Relaxed structures from a DFT study of an adatom of Ni on free-standing monolayer 2H-MoS2

They can include metastable forms and reference structures, such as a clean host or a free molecule. Learned potentials proposed many of the starting structures, and made any amorphous part.

A slab (Mo36NiS72, charge -2, net moment 2 μB), relaxed in r2SCAN+rVV10:
109
Lattice="19.0338 0 0 -9.5169 16.4837 0 0 0 19" pbc="T T F"
S 3.165 1.826 7.648
S 6.343 1.826 7.613
S 9.521 1.826 7.613
S 12.699 1.826 7.649
S 1.578 4.574 7.648
S 4.755 4.576 7.611
S 7.932 4.576 7.6
S 11.11 4.576 7.612
S 14.286 4.574 7.649
S -3.166 7.313 7.635
S -0.004 7.313 7.634
S 3.168 7.326 7.613
S 6.344 7.327 7.6
S 9.52 7.327 7.6
S 12.697 7.326 7.613
S -4.755 10.074 7.618
S -1.585 10.07 7.621
S 1.586 10.074 7.618
S 4.757 10.078 7.613
S 7.932 10.079 7.612
S 11.108 10.078 7.613
S -6.352 12.831 7.635
S -3.174 12.822 7.621
S 0.004 12.822 7.621
S 3.182 12.832 7.635
S 6.346 12.831 7.649
S 9.519 12.831 7.649
S -4.771 15.57 7.634
S -1.585 15.565 7.618
S 1.601 15.57 7.635
S -1.585 4.546 7.69
S -7.957 15.584 7.69
S 4.788 15.584 7.69
S -0.016 1.821 7.754
S 15.88 1.821 7.754
S 7.932 15.588 7.754
Mo 3.181 -0.002 9.209
Mo 12.683 -0.002 9.21
Mo 4.771 2.75 9.173
Mo 7.932 2.748 9.157
Mo 11.093 2.75 9.173
Mo 1.618 2.765 9.218
Mo 14.246 2.765 9.219
Mo -3.174 5.502 9.21
Mo 0.004 5.502 9.209
Mo 3.182 5.503 9.173
Mo 6.349 5.496 9.152
Mo 9.516 5.496 9.153
Mo 12.683 5.503 9.173
Mo -4.757 8.245 9.171
Mo -1.585 8.245 9.181
Mo 1.587 8.245 9.171
Mo 4.761 8.241 9.157
Mo 7.932 8.239 9.153
Mo 11.104 8.241 9.157
Mo -6.34 10.988 9.171
Mo -3.17 10.989 9.171
Mo 0.001 10.989 9.17
Mo 3.171 10.988 9.171
Mo 6.343 10.978 9.173
Mo 9.521 10.978 9.173
Mo -7.924 13.73 9.21
Mo -4.754 13.735 9.181
Mo -1.585 13.736 9.171
Mo 1.585 13.735 9.181
Mo 4.755 13.73 9.21
Mo 7.932 13.701 9.219
Mo -3.168 16.482 9.171
Mo -0.001 16.482 9.171
Mo -1.585 2.767 9.301
Mo -9.498 16.473 9.301
Mo 6.328 16.473 9.302
S 3.221 1.839 10.75
S 6.359 1.834 10.717
S 9.505 1.834 10.718
S 1.618 4.615 10.75
S 4.776 4.588 10.716
S 7.932 4.582 10.704
S 11.089 4.588 10.716
S -3.176 7.347 10.738
S 0.007 7.347 10.738
S 3.182 7.336 10.717
S 6.349 7.324 10.704
S 9.515 7.324 10.704
S 12.682 7.336 10.718
S -4.756 10.074 10.722
S -1.585 10.079 10.725
S 1.586 10.074 10.722
S 4.756 10.06 10.717
S 7.932 10.055 10.716
S 11.109 10.061 10.718
S -6.328 12.805 10.738
S -3.165 12.817 10.725
S -0.004 12.817 10.725
S 3.158 12.805 10.738
S -4.736 15.562 10.738
S -1.585 15.566 10.722
S 1.567 15.562 10.738
S 12.644 1.839 10.75
S -1.585 4.626 10.793
S 14.247 4.615 10.75
S 6.329 12.776 10.75
S 9.535 12.776 10.75
S -7.889 15.544 10.793
S 4.719 15.544 10.793
S 0.136 1.909 10.898
S 15.729 1.909 10.899
S 7.932 15.413 10.899
Ni 17.449 0.916 11.4

A slab (Mo36NiS72, charge -2), relaxed in r2SCAN+rVV10:
109
Lattice="19.0338 0 0 -9.5169 16.4837 0 0 0 19" pbc="T T F"
S 3.165 1.826 7.648
S 6.344 1.826 7.611
S 9.522 1.826 7.611
S 12.7 1.826 7.647
S 1.579 4.574 7.648
S 4.755 4.576 7.61
S 7.932 4.577 7.598
S 11.11 4.576 7.61
S 14.287 4.574 7.647
S -3.165 7.313 7.633
S -0.003 7.313 7.633
S 3.168 7.326 7.611
S 6.344 7.327 7.598
S 9.521 7.327 7.598
S 12.697 7.327 7.611
S -4.754 10.075 7.616
S -1.584 10.07 7.62
S 1.587 10.075 7.617
S 4.757 10.079 7.611
S 7.933 10.08 7.61
S 11.108 10.079 7.611
S -6.351 12.832 7.633
S -3.173 12.823 7.62
S 0.006 12.823 7.62
S 3.183 12.832 7.634
S 6.346 12.831 7.647
S 9.519 12.832 7.648
S -4.771 15.57 7.633
S -1.584 15.566 7.616
S 1.602 15.57 7.634
S -1.584 4.546 7.689
S -7.957 15.585 7.689
S 4.789 15.585 7.689
S -0.016 1.821 7.753
S 15.881 1.821 7.753
S 7.933 15.588 7.753
Mo 3.181 -0.001 9.209
Mo 9.516 -0.002 9.17
Mo 12.684 -0.001 9.209
Mo 7.933 2.749 9.156
Mo 1.618 2.764 9.218
Mo 4.771 2.75 9.172
Mo 11.094 2.751 9.171
Mo 14.247 2.765 9.218
Mo -3.172 5.502 9.208
Mo 0.004 5.502 9.209
Mo 3.182 5.503 9.172
Mo 6.349 5.496 9.151
Mo 9.516 5.496 9.15
Mo 12.683 5.503 9.171
Mo -4.756 8.245 9.17
Mo -1.584 8.245 9.179
Mo 1.588 8.245 9.17
Mo 4.761 8.241 9.156
Mo 7.933 8.239 9.151
Mo 11.104 8.242 9.155
Mo -6.34 10.988 9.17
Mo -3.17 10.99 9.169
Mo 0.002 10.989 9.169
Mo 3.171 10.988 9.17
Mo 6.344 10.978 9.171
Mo 9.522 10.978 9.171
Mo -7.924 13.731 9.208
Mo -4.754 13.735 9.179
Mo -1.584 13.736 9.169
Mo 1.586 13.735 9.18
Mo 4.756 13.731 9.209
Mo 7.933 13.702 9.218
Mo -3.168 16.482 9.17
Mo -1.584 2.768 9.301
Mo -9.498 16.473 9.301
Mo 6.33 16.474 9.301
S 3.221 1.84 10.749
S 6.36 1.834 10.716
S 9.506 1.835 10.716
S 12.644 1.84 10.749
S 1.618 4.616 10.749
S 4.776 4.588 10.715
S 7.933 4.583 10.702
S 11.089 4.588 10.714
S 14.247 4.616 10.748
S -3.176 7.347 10.737
S 0.007 7.347 10.737
S 3.183 7.336 10.716
S 6.35 7.324 10.703
S 9.516 7.324 10.702
S 12.682 7.337 10.715
S -4.755 10.074 10.72
S -1.584 10.08 10.724
S 1.587 10.074 10.721
S 4.757 10.061 10.716
S 7.933 10.055 10.714
S 11.109 10.06 10.716
S -6.327 12.806 10.737
S -3.165 12.818 10.724
S -0.003 12.818 10.724
S 3.159 12.806 10.737
S 6.33 12.776 10.749
S 9.536 12.776 10.748
S -4.736 15.562 10.737
S -1.584 15.567 10.721
S 1.567 15.562 10.737
S -1.584 4.626 10.792
S -7.888 15.545 10.792
S 4.72 15.545 10.792
S 0.135 1.909 10.898
S 15.73 1.911 10.898
S 7.935 15.413 10.898
Ni 17.448 0.915 11.402

A slab (Mo36NiS72, charge +2), relaxed in HSE06:
109
Lattice="18.902 0 0 -9.451 16.3696 0 0 0 19" pbc="T T F"
S 3.152 1.82 7.443
S 6.302 1.823 7.414
S 9.452 1.824 7.401
S 12.602 1.823 7.414
S 15.752 1.82 7.443
S 4.73 4.546 7.415
S 7.878 4.549 7.402
S 11.025 4.549 7.402
S 14.174 4.546 7.415
S -1.579 4.553 7.43
S 1.58 4.553 7.43
S -3.153 7.277 7.403
S 0.001 7.277 7.405
S 3.154 7.277 7.403
S 6.305 7.274 7.402
S 9.452 7.274 7.403
S 12.598 7.274 7.402
S -4.725 10 7.403
S -1.575 10.003 7.397
S 1.576 10.003 7.397
S 4.727 10 7.403
S 7.88 10.001 7.415
S 11.023 10.002 7.415
S -6.298 12.725 7.429
S -3.149 12.731 7.403
S 0.001 12.732 7.396
S 3.15 12.731 7.403
S 6.299 12.725 7.429
S 9.452 12.731 7.444
S -4.718 15.461 7.428
S -1.571 15.462 7.402
S 1.573 15.462 7.401
S 4.719 15.461 7.428
S 0.001 1.821 7.486
S -7.874 15.459 7.485
S 7.875 15.459 7.485
Mo 9.452 0.002 8.95
Mo -1.576 8.189 8.95
Mo 1.577 8.189 8.95
Mo -3.147 10.91 8.949
Mo 0.001 10.913 8.945
Mo 3.148 10.91 8.949
Mo -1.571 13.641 8.949
Mo 1.572 13.641 8.949
Mo 0.001 0 9.044
Mo 3.181 0 8.997
Mo 6.317 0.002 8.96
Mo 12.586 0.002 8.96
Mo 15.723 0 8.997
Mo 4.733 2.732 8.973
Mo 7.881 2.732 8.954
Mo 11.023 2.732 8.954
Mo 14.17 2.732 8.973
Mo -1.59 2.754 8.998
Mo 1.591 2.754 8.998
Mo -3.159 5.47 8.962
Mo 0.001 5.471 8.968
Mo 3.16 5.47 8.962
Mo 6.307 5.458 8.955
Mo 9.452 5.457 8.952
Mo 12.597 5.458 8.955
Mo -4.727 8.184 8.951
Mo 4.728 8.184 8.951
Mo 7.878 8.18 8.955
Mo 11.026 8.18 8.955
Mo -6.294 10.899 8.961
Mo 6.295 10.899 8.961
Mo 9.452 10.906 8.974
Mo -7.861 13.616 8.998
Mo -4.712 13.634 8.967
Mo 4.714 13.634 8.967
Mo 7.862 13.616 8.998
S 3.178 1.833 10.533
S 6.321 1.822 10.51
S 9.452 1.82 10.502
S 12.582 1.822 10.51
S 15.726 1.833 10.532
S 0.001 1.899 10.538
S 7.881 4.55 10.503
S 11.022 4.55 10.503
S -1.589 4.595 10.52
S 1.59 4.595 10.52
S 4.739 4.562 10.511
S 14.165 4.562 10.511
S -3.154 7.291 10.504
S 0.001 7.297 10.505
S 3.155 7.291 10.504
S 6.303 7.275 10.503
S 9.452 7.27 10.503
S 12.601 7.275 10.503
S -4.714 9.993 10.503
S -1.571 10.006 10.497
S 1.572 10.006 10.497
S 4.715 9.993 10.503
S 7.87 9.986 10.511
S 11.034 9.986 10.511
S -6.266 12.696 10.519
S -3.131 12.722 10.504
S 0.001 12.729 10.496
S 3.133 12.722 10.504
S 6.267 12.696 10.519
S 9.452 12.702 10.534
S -7.805 15.42 10.537
S -4.676 15.449 10.518
S 4.677 15.449 10.518
S 7.806 15.421 10.537
S -1.56 15.456 10.502
S 1.561 15.456 10.502
Ni -9.45 16.365 11.604

A slab (Mo36NiS72, charge +2, net moment 2 μB), relaxed in HSE06:
109
Lattice="18.902 0 0 -9.451 16.3696 0 0 0 19" pbc="T T F"
S 0 1.824 7.335
S 3.155 1.821 7.311
S 6.301 1.821 7.292
S 9.451 1.82 7.281
S 12.601 1.821 7.292
S 15.747 1.821 7.311
S -1.579 4.534 7.313
S 1.58 4.533 7.313
S 4.728 4.546 7.292
S 7.877 4.548 7.279
S 11.026 4.547 7.279
S 14.175 4.546 7.292
S -3.151 7.272 7.287
S 0 7.263 7.294
S 3.152 7.272 7.287
S 6.302 7.275 7.281
S 9.451 7.274 7.279
S 12.6 7.275 7.281
S -4.729 10.004 7.287
S -1.577 10.002 7.286
S 1.577 10.002 7.286
S 4.729 10.004 7.287
S 7.878 10.002 7.292
S 11.024 10.002 7.292
S -6.314 12.735 7.313
S -3.16 12.738 7.294
S 0 12.734 7.286
S 3.161 12.738 7.294
S 6.315 12.735 7.313
S 9.451 12.727 7.312
S -7.871 15.457 7.335
S -4.735 15.471 7.313
S -1.577 15.463 7.287
S 1.578 15.462 7.287
S 4.735 15.471 7.313
S 7.871 15.457 7.335
Mo 0 0 8.844
Mo 6.308 0.004 8.845
Mo 9.451 0.003 8.833
Mo 12.594 0.004 8.845
Mo 7.88 2.732 8.833
Mo 11.022 2.732 8.833
Mo 3.158 5.46 8.846
Mo 6.306 5.458 8.833
Mo 9.451 5.456 8.828
Mo 12.596 5.458 8.833
Mo 15.744 5.46 8.846
Mo -1.577 8.183 8.836
Mo 1.577 8.183 8.837
Mo 4.728 8.183 8.834
Mo 7.877 8.179 8.833
Mo 11.025 8.179 8.833
Mo 14.174 8.183 8.833
Mo -3.152 10.912 8.836
Mo 0 10.913 8.833
Mo 3.153 10.912 8.837
Mo 6.301 10.904 8.846
Mo 12.601 10.904 8.846
Mo -1.576 13.644 8.836
Mo 1.576 13.644 8.836
Mo 3.162 0.025 8.88
Mo 15.741 0.025 8.88
Mo 1.603 2.725 8.881
Mo 4.737 2.735 8.853
Mo 14.165 2.735 8.853
Mo 17.3 2.725 8.881
Mo 0 5.452 8.855
Mo 9.451 10.9 8.853
Mo -4.729 13.644 8.855
Mo 4.73 13.644 8.855
Mo 7.892 13.619 8.881
Mo 11.01 13.619 8.881
S 3.19 1.841 10.422
S 6.322 1.825 10.392
S 9.451 1.822 10.382
S 12.581 1.825 10.392
S 15.713 1.841 10.422
S 0 1.856 10.434
S -1.591 4.57 10.404
S 1.591 4.57 10.404
S 4.742 4.562 10.393
S 7.882 4.55 10.381
S 11.021 4.55 10.381
S 14.16 4.562 10.392
S -3.155 7.284 10.387
S 0 7.282 10.39
S 3.156 7.284 10.387
S 6.304 7.274 10.382
S 9.451 7.268 10.381
S 12.599 7.274 10.382
S -4.721 9.995 10.387
S -1.574 10.004 10.383
S 1.575 10.004 10.383
S 4.721 9.995 10.387
S 7.871 9.982 10.393
S 11.031 9.982 10.392
S -6.288 12.706 10.404
S -3.144 12.728 10.39
S 0 12.731 10.383
S 3.144 12.728 10.39
S 6.289 12.706 10.404
S 9.451 12.687 10.422
S -7.843 15.441 10.434
S 7.844 15.442 10.434
S -4.697 15.463 10.404
S -1.565 15.46 10.387
S 1.566 15.46 10.387
S 4.698 15.462 10.404
Ni 0.001 -0.001 11.721

A slab (Mo36NiS72, charge +1, net moment 1 μB), relaxed in HSE06:
109
Lattice="18.902 0 0 -9.451 16.3696 0 0 0 19" pbc="T T F"
S 3.154 1.817 7.334
S 6.301 1.82 7.318
S 9.454 1.82 7.312
S 12.606 1.82 7.322
S 15.754 1.817 7.343
S -1.577 4.539 7.331
S 1.578 4.543 7.324
S 4.729 4.544 7.315
S 7.879 4.546 7.309
S 11.029 4.546 7.312
S 14.178 4.542 7.322
S -3.152 7.273 7.313
S -0.001 7.27 7.313
S 3.152 7.274 7.307
S 6.304 7.274 7.306
S 9.454 7.273 7.309
S 12.602 7.273 7.312
S -4.728 10.004 7.314
S -1.578 10.004 7.31
S 1.575 10.004 7.307
S 4.727 10.003 7.307
S 7.88 10.003 7.315
S 11.026 10.003 7.318
S -6.311 12.736 7.333
S -3.159 12.737 7.319
S -0.002 12.735 7.31
S 3.154 12.736 7.313
S 6.306 12.732 7.324
S 9.454 12.73 7.334
S -4.734 15.467 7.333
S -1.577 15.462 7.314
S 1.577 15.463 7.313
S 4.732 15.467 7.331
S 0 1.813 7.364
S -7.884 15.465 7.369
S 7.881 15.463 7.364
Mo 3.16 0.016 8.898
Mo 6.306 0.003 8.869
Mo 9.451 0.001 8.861
Mo 12.597 0.001 8.87
Mo 15.741 0.006 8.899
Mo 18.899 0.002 8.905
Mo 1.595 2.738 8.888
Mo 4.734 2.733 8.874
Mo 7.88 2.73 8.861
Mo 11.026 2.729 8.863
Mo 14.174 2.73 8.881
Mo 17.317 2.735 8.899
Mo -3.153 5.46 8.869
Mo 0.001 5.458 8.871
Mo 3.156 5.462 8.862
Mo 6.305 5.457 8.858
Mo 9.453 5.456 8.858
Mo 12.6 5.456 8.863
Mo -4.726 8.184 8.861
Mo -1.576 8.185 8.859
Mo 1.576 8.185 8.856
Mo 4.727 8.184 8.854
Mo 7.877 8.181 8.858
Mo 11.027 8.181 8.861
Mo -3.152 10.913 8.862
Mo -0.001 10.914 8.856
Mo 3.151 10.912 8.856
Mo 6.299 10.905 8.862
Mo 9.451 10.904 8.874
Mo 12.602 10.907 8.869
Mo -4.729 13.644 8.877
Mo -1.576 13.643 8.862
Mo 1.574 13.642 8.859
Mo 4.725 13.64 8.871
Mo 7.877 13.619 8.888
Mo 11.017 13.625 8.898
S 3.172 1.837 10.436
S 6.314 1.823 10.416
S 9.452 1.82 10.41
S 12.59 1.82 10.419
S 15.736 1.828 10.441
S 7.879 4.55 10.407
S 11.024 4.549 10.41
S -1.582 4.571 10.426
S 1.589 4.571 10.42
S 4.735 4.559 10.412
S 14.17 4.556 10.419
S -3.152 7.283 10.411
S 0.002 7.284 10.409
S 3.154 7.283 10.405
S 6.302 7.275 10.404
S 9.451 7.271 10.407
S 12.601 7.274 10.41
S -4.721 9.998 10.412
S -1.574 10.005 10.406
S 1.575 10.004 10.403
S 4.721 9.997 10.405
S 7.871 9.989 10.412
S 11.029 9.99 10.416
S -6.291 12.712 10.427
S -3.146 12.729 10.414
S 0 12.73 10.406
S 3.144 12.726 10.409
S 6.287 12.708 10.42
S 9.446 12.704 10.436
S -4.703 15.462 10.427
S -1.568 15.46 10.412
S 1.568 15.458 10.411
S 4.701 15.454 10.426
S 0.015 1.887 10.461
S -7.833 15.435 10.466
S 7.824 15.413 10.461
Ni 18.871 0.018 11.694

A slab (Mo36NiS72, net moment 2 μB), relaxed in HSE06:
109
Lattice="18.902 0 0 -9.451 16.3696 0 0 0 19" pbc="T T F"
S -0.001 1.819 7.348
S 3.15 1.819 7.33
S 6.297 1.819 7.314
S 9.449 1.818 7.305
S 12.599 1.819 7.31
S 15.744 1.821 7.321
S -1.578 4.546 7.315
S 1.577 4.541 7.322
S 4.724 4.544 7.314
S 7.873 4.545 7.305
S 11.024 4.546 7.302
S 14.174 4.547 7.307
S -3.149 7.277 7.301
S 0.002 7.273 7.308
S 3.151 7.275 7.307
S 6.299 7.273 7.305
S 9.449 7.274 7.302
S 12.6 7.275 7.3
S -4.723 10.004 7.302
S -1.573 10.005 7.302
S 1.578 10.005 7.305
S 4.727 10.005 7.308
S 7.875 10.002 7.311
S 11.025 10.002 7.308
S -6.302 12.73 7.315
S -3.151 12.734 7.308
S 0.003 12.733 7.305
S 3.158 12.736 7.313
S 6.31 12.736 7.325
S 9.449 12.724 7.322
S -7.876 15.459 7.348
S -4.729 15.465 7.322
S -1.575 15.46 7.307
S 1.577 15.46 7.308
S 4.734 15.466 7.325
S 7.882 15.464 7.354
Mo 9.45 5.456 8.85
Mo 12.597 5.459 8.85
Mo -4.725 8.185 8.848
Mo 11.026 8.18 8.85
Mo 0.008 0.005 8.887
Mo 3.168 0.014 8.884
Mo 9.451 0 8.854
Mo 12.596 0 8.86
Mo 15.736 0.03 8.881
Mo 1.596 2.736 8.884
Mo 4.729 2.73 8.87
Mo 7.877 2.729 8.855
Mo 11.021 2.73 8.853
Mo 14.168 2.734 8.863
Mo 17.293 2.739 8.872
Mo -3.154 5.465 8.854
Mo -0.001 5.46 8.863
Mo 3.152 5.463 8.861
Mo 6.302 5.457 8.855
Mo -1.575 8.187 8.85
Mo 1.576 8.187 8.853
Mo 4.726 8.185 8.854
Mo 7.875 8.18 8.853
Mo -6.294 10.906 8.855
Mo -3.147 10.912 8.851
Mo 0.002 10.914 8.851
Mo 3.151 10.913 8.855
Mo 6.298 10.908 8.861
Mo 9.452 10.903 8.864
Mo -4.722 13.638 8.863
Mo -1.572 13.64 8.853
Mo 1.576 13.641 8.855
Mo 4.727 13.642 8.869
Mo 7.893 13.614 8.882
Mo 11.021 13.607 8.873
Mo -3.144 16.367 8.861
S 3.169 1.829 10.432
S 6.311 1.819 10.408
S 9.451 1.819 10.401
S 12.589 1.822 10.405
S 15.725 1.842 10.428
S 7.878 4.548 10.401
S 11.023 4.549 10.398
S -1.586 4.567 10.409
S 1.581 4.567 10.415
S 4.731 4.556 10.408
S 14.168 4.559 10.402
S -3.152 7.283 10.399
S -0.001 7.284 10.402
S 3.151 7.283 10.404
S 6.301 7.275 10.402
S 9.452 7.272 10.398
S 12.601 7.275 10.397
S -4.719 9.998 10.399
S -1.573 10.004 10.398
S 1.574 10.005 10.401
S 4.722 10 10.405
S 7.873 9.991 10.406
S 11.033 9.991 10.402
S -6.288 12.712 10.41
S -3.143 12.726 10.402
S 0.001 12.73 10.401
S 3.146 12.729 10.407
S 6.296 12.717 10.415
S 9.458 12.698 10.428
S -4.705 15.455 10.415
S -1.568 15.457 10.404
S 1.57 15.459 10.404
S 4.71 15.464 10.414
S -0.013 1.88 10.458
S -7.829 15.419 10.458
S 7.839 15.44 10.466
Ni 0.036 0.018 11.7

A slab (Mo36NiS72, charge +2, net moment 2 μB), relaxed in r2SCAN+rVV10:
109
Lattice="19.0338 0 0 -9.5169 16.4837 0 0 0 19" pbc="T T F"
S 0.001 1.82 7.432
S 3.174 1.835 7.393
S 6.345 1.836 7.373
S 9.517 1.835 7.363
S 12.69 1.835 7.371
S 15.862 1.835 7.391
S -1.586 4.563 7.395
S 1.589 4.563 7.396
S 4.761 4.578 7.377
S 7.932 4.582 7.366
S 11.103 4.582 7.365
S 14.275 4.578 7.375
S -3.172 7.321 7.372
S 0.002 7.312 7.379
S 3.175 7.321 7.374
S 6.348 7.328 7.371
S 9.517 7.33 7.369
S 12.687 7.328 7.369
S -4.762 10.074 7.372
S -1.586 10.068 7.369
S 1.589 10.068 7.37
S 4.764 10.073 7.374
S 7.937 10.078 7.383
S 11.099 10.079 7.382
S -6.354 12.825 7.392
S -3.178 12.822 7.372
S 0.001 12.819 7.366
S 3.18 12.821 7.373
S 6.356 12.824 7.393
S 9.518 12.827 7.407
S -7.934 15.57 7.425
S -4.76 15.573 7.384
S -1.586 15.569 7.365
S 1.587 15.569 7.365
S 4.762 15.572 7.384
S 7.936 15.569 7.425
Mo 6.355 0.003 8.927
Mo 9.518 0.003 8.918
Mo 12.681 0.003 8.926
Mo 4.769 2.752 8.94
Mo 7.935 2.751 8.921
Mo 11.101 2.751 8.92
Mo 14.267 2.752 8.938
Mo 0.001 5.487 8.944
Mo 3.18 5.496 8.936
Mo 6.351 5.497 8.926
Mo 9.518 5.497 8.921
Mo 12.685 5.497 8.924
Mo 15.856 5.496 8.934
Mo -4.759 8.24 8.925
Mo -1.586 8.237 8.926
Mo 1.588 8.237 8.928
Mo 4.761 8.24 8.927
Mo 7.933 8.241 8.929
Mo 11.103 8.241 8.928
Mo -6.343 10.984 8.936
Mo -3.171 10.987 8.924
Mo 0.001 10.987 8.921
Mo 3.173 10.987 8.925
Mo 6.345 10.984 8.937
Mo 9.518 10.987 8.949
Mo -4.756 13.738 8.937
Mo -1.585 13.737 8.921
Mo 1.586 13.737 8.921
Mo 4.757 13.737 8.937
Mo 3.193 0.015 8.956
Mo 15.843 0.015 8.954
Mo 1.612 2.741 8.968
Mo 17.424 2.741 8.966
Mo 7.93 13.726 8.971
Mo 11.106 13.726 8.971
Mo 9.518 16.477 8.965
S 3.206 1.841 10.513
S 6.363 1.835 10.484
S 9.518 1.833 10.475
S 12.673 1.835 10.482
S 15.829 1.841 10.511
S -1.6 4.594 10.498
S 1.601 4.594 10.5
S 4.773 4.588 10.489
S 7.937 4.58 10.478
S 11.1 4.58 10.477
S 14.263 4.588 10.486
S -3.175 7.33 10.483
S 0.001 7.329 10.486
S 3.177 7.33 10.485
S 6.347 7.325 10.482
S 9.518 7.322 10.481
S 12.689 7.325 10.48
S -4.752 10.067 10.482
S -1.584 10.072 10.477
S 1.585 10.072 10.478
S 4.753 10.067 10.484
S 7.927 10.062 10.493
S 11.109 10.062 10.492
S -6.325 12.801 10.499
S -3.163 12.818 10.481
S 0.001 12.82 10.474
S 3.164 12.818 10.482
S 6.326 12.802 10.5
S 9.518 12.803 10.517
S -7.85 15.551 10.549
S -4.727 15.569 10.493
S -1.576 15.568 10.477
S 1.578 15.568 10.476
S 4.729 15.569 10.492
S 7.852 15.551 10.548
S 0 1.88 10.556
Ni 9.518 16.446 11.637

A slab (Mo36NiS72, charge +1, net moment 1 μB), relaxed in rev-vdW-DF2:
109
Lattice="19.0201 0 0 -9.5101 16.4719 0 0 0 19" pbc="T T F"
S 0 1.834 7.444
S 3.172 1.831 7.42
S 6.34 1.833 7.404
S 9.51 1.833 7.397
S 12.68 1.834 7.404
S 15.848 1.832 7.42
S -1.588 4.579 7.412
S 1.588 4.578 7.412
S 4.757 4.574 7.404
S 7.926 4.576 7.397
S 11.094 4.576 7.397
S 14.262 4.575 7.404
S -3.171 7.323 7.398
S 0.001 7.321 7.399
S 3.172 7.322 7.397
S 6.342 7.32 7.397
S 9.51 7.319 7.397
S 12.678 7.32 7.398
S -4.754 10.064 7.398
S -1.584 10.067 7.395
S 1.586 10.067 7.395
S 4.756 10.065 7.397
S 7.928 10.065 7.404
S 11.093 10.064 7.405
S -6.338 12.807 7.412
S -3.17 12.812 7.399
S 0.001 12.812 7.395
S 3.172 12.812 7.399
S 6.34 12.808 7.412
S 9.511 12.809 7.42
S -7.922 15.555 7.444
S -4.751 15.558 7.412
S -1.583 15.558 7.397
S 1.584 15.559 7.397
S 4.752 15.559 7.412
S 7.923 15.555 7.444
Mo 0.001 0.001 8.996
Mo 3.189 0.004 8.993
Mo 6.349 0.001 8.971
Mo 9.51 0.002 8.965
Mo 12.672 0.002 8.971
Mo 15.832 0.005 8.992
Mo 4.76 2.748 8.98
Mo 7.928 2.748 8.968
Mo 11.092 2.748 8.968
Mo 14.26 2.749 8.98
Mo 1.598 2.76 8.993
Mo 17.421 2.76 8.993
Mo -3.176 5.499 8.972
Mo 0 5.497 8.976
Mo 3.176 5.498 8.971
Mo 6.343 5.492 8.968
Mo 9.51 5.491 8.966
Mo 12.676 5.492 8.968
Mo -4.756 8.235 8.966
Mo -1.585 8.238 8.965
Mo 1.586 8.238 8.965
Mo 4.757 8.235 8.965
Mo 7.926 8.232 8.968
Mo 11.094 8.232 8.968
Mo -6.336 10.972 8.972
Mo -3.168 10.98 8.966
Mo 0.001 10.982 8.963
Mo 3.17 10.98 8.965
Mo 6.338 10.973 8.971
Mo 9.511 10.975 8.98
Mo -4.749 13.723 8.976
Mo -1.582 13.727 8.965
Mo 1.584 13.727 8.965
Mo 4.75 13.724 8.975
Mo 7.92 13.709 8.993
Mo 11.101 13.707 8.993
S 6.352 1.832 10.541
S 9.51 1.831 10.536
S 12.668 1.833 10.541
S -1.595 4.603 10.546
S 1.595 4.603 10.546
S 4.763 4.585 10.541
S 7.928 4.577 10.536
S 11.092 4.577 10.536
S 14.257 4.586 10.541
S -3.172 7.33 10.537
S 0.001 7.332 10.537
S 3.173 7.329 10.536
S 6.341 7.32 10.536
S 9.51 7.317 10.536
S 12.68 7.321 10.536
S -4.748 10.06 10.537
S -1.582 10.068 10.533
S 1.584 10.068 10.533
S 4.75 10.06 10.536
S 7.921 10.055 10.541
S 11.1 10.054 10.541
S -6.321 12.789 10.546
S -3.16 12.807 10.537
S 0.001 12.81 10.533
S 3.162 12.807 10.537
S 6.323 12.79 10.546
S -4.726 15.552 10.546
S -1.576 15.555 10.536
S 1.577 15.555 10.536
S 4.727 15.553 10.546
S 3.185 1.839 10.554
S 15.834 1.84 10.554
S -0.001 1.895 10.576
S 9.511 12.793 10.555
S -7.87 15.524 10.576
S 7.869 15.525 10.577
Ni 0 0.001 11.605
